Relaxed surfaces of LaPt2Si2 (I4/mmm)

Miller indices refer to the conventional cell with roughly a = 4.3 Å, c = 9.9 Å. A slab's termination, or an adsorbate's site, needn't be the most stable one. Unless it was free, the lattice is the bulk crystal's, which may come from another functional.

A (103) slab (6 La, 12 Pt and 12 Si atoms), relaxed in r2SCAN:
30
Lattice="4.2998 0 0 -2.1499 8.14 0 0 0 30.0673" pbc="T T F"
Si -0.001 7.195 8.141
Pt 2.149 1.489 8.25
La 2.149 4.821 8.366
Si 0 2.401 8.75
Pt 2.149 7.939 9.071
Pt -0.001 6.366 10.432
Si 0 3.779 10.845
La 2.15 1.43 11.175
Pt 2.15 4.697 11.436
Si 2.149 7.108 11.378
Pt 0 2.735 13.286
Si -0.001 0.341 13.382
La 0 6.007 13.66
Si 2.15 3.657 13.971
Pt 2.149 1.097 14.408
Pt 2.151 7.614 15.659
Si 2.15 5.054 16.096
La 0 2.704 16.407
Si 2.151 0.23 16.685
Pt 0 5.976 16.781
Pt 2.15 4.014 18.631
Si 2.15 1.603 18.689
La 2.15 7.281 18.893
Si 0 4.932 19.223
Pt 0.001 2.345 19.635
Pt 2.151 0.772 20.996
Si 0 6.31 21.317
La 2.151 3.89 21.701
Pt 2.15 7.222 21.817
Si 0.001 1.515 21.926

A (112) slab (6 La, 12 Pt and 12 Si atoms), relaxed in r2SCAN:
30
Lattice="5.8227 0 0 0 6.0809 0 0 0 29.8974" pbc="T T F"
Si 2.95 0 7.936
La 4.093 3.04 8.431
Pt 1.162 1.407 8.746
Pt 1.162 4.673 8.746
Si 5.046 0 9.202
Si 1.422 3.04 10.454
La 2.496 0 11.151
Pt 5.364 1.556 11.168
Pt 5.364 4.525 11.168
Si 3.513 3.04 11.715
Si 5.759 0 13.052
Pt 3.905 1.522 13.688
La 1.011 3.04 13.667
Pt 3.905 4.559 13.688
Si 2.049 0 14.293
Si 4.306 3.04 15.605
La 5.344 0 16.23
Pt 2.449 1.519 16.21
Pt 2.449 4.562 16.21
Si 0.596 3.04 16.845
Si 2.842 0 18.183
Pt 0.99 1.484 18.729
La 3.859 3.04 18.746
Pt 0.99 4.596 18.729
Si 4.933 0 19.443
Si 1.308 3.04 20.695
Pt 5.193 1.633 21.151
Pt 5.193 4.448 21.151
La 2.262 0 21.466
Si 3.405 3.04 21.961

A (100) slab (6 La, 12 Pt and 12 Si atoms), relaxed in r2SCAN:
30
Lattice="4.2998 0 0 0 9.9317 0 0 0 26.3896" pbc="T T F"
Si 0 3.514 7.705
Si 0 6.418 7.705
La 0 0 7.772
Pt 2.15 2.51 7.995
Pt 2.15 7.421 7.995
La 2.15 4.966 9.825
Si 2.15 1.192 9.967
Pt 0 2.451 9.966
Pt 0 7.481 9.966
Si 2.15 8.74 9.967
Pt 2.15 2.551 11.969
Pt 2.15 7.381 11.969
La 0 0 12.165
Si 0 3.697 12.177
Si 0 6.235 12.177
Si 2.15 1.269 14.213
La 2.15 4.966 14.225
Si 2.15 8.663 14.213
Pt 0 2.415 14.421
Pt 0 7.517 14.421
Pt 2.15 2.515 16.423
Si 0 3.774 16.423
Si 0 6.157 16.423
Pt 2.15 7.417 16.423
La 0 0 16.565
Pt 0 2.456 18.395
Pt 0 7.476 18.395
La 2.15 4.966 18.618
Si 2.15 1.452 18.685
Si 2.15 8.48 18.685

A (102) slab (7 La, 14 Pt and 14 Si atoms), relaxed in r2SCAN:
35
Lattice="4.2998 0 0 0 13.1375 0 0 0 27.0223" pbc="T T F"
Si 0 4.771 7.946
La 2.15 2.371 8.598
Pt 2.15 5.354 8.804
Pt 2.15 12.221 9.038
Si 0 0.042 9.336
Si 2.15 9.845 9.418
La 0 7.501 10.057
Pt 0 10.734 10.21
Pt 0 4.173 10.361
Si 0 1.809 11.041
Si 2.15 5.163 11.169
Pt 2.15 2.766 11.821
Pt 2.15 9.449 11.782
La 2.15 12.687 11.944
Si 2.15 7.099 12.622
Si 0 10.239 12.666
Pt 0 1.519 13.483
La 0 4.694 13.511
Pt 0 7.868 13.54
Si 2.15 2.288 14.4
Si 0 12.285 14.357
La 2.15 9.837 15.078
Pt 2.15 6.622 15.202
Pt 2.15 13.076 15.24
Si 2.15 4.224 15.854
Si 0 7.578 15.981
Pt 0 5.214 16.661
Pt 0 11.79 16.812
La 0 1.886 16.965
Si 2.15 12.68 17.604
Si 0 9.345 17.686
Pt 2.15 10.303 17.985
Pt 2.15 4.033 18.218
La 2.15 7.016 18.424
Si 0 4.616 19.077
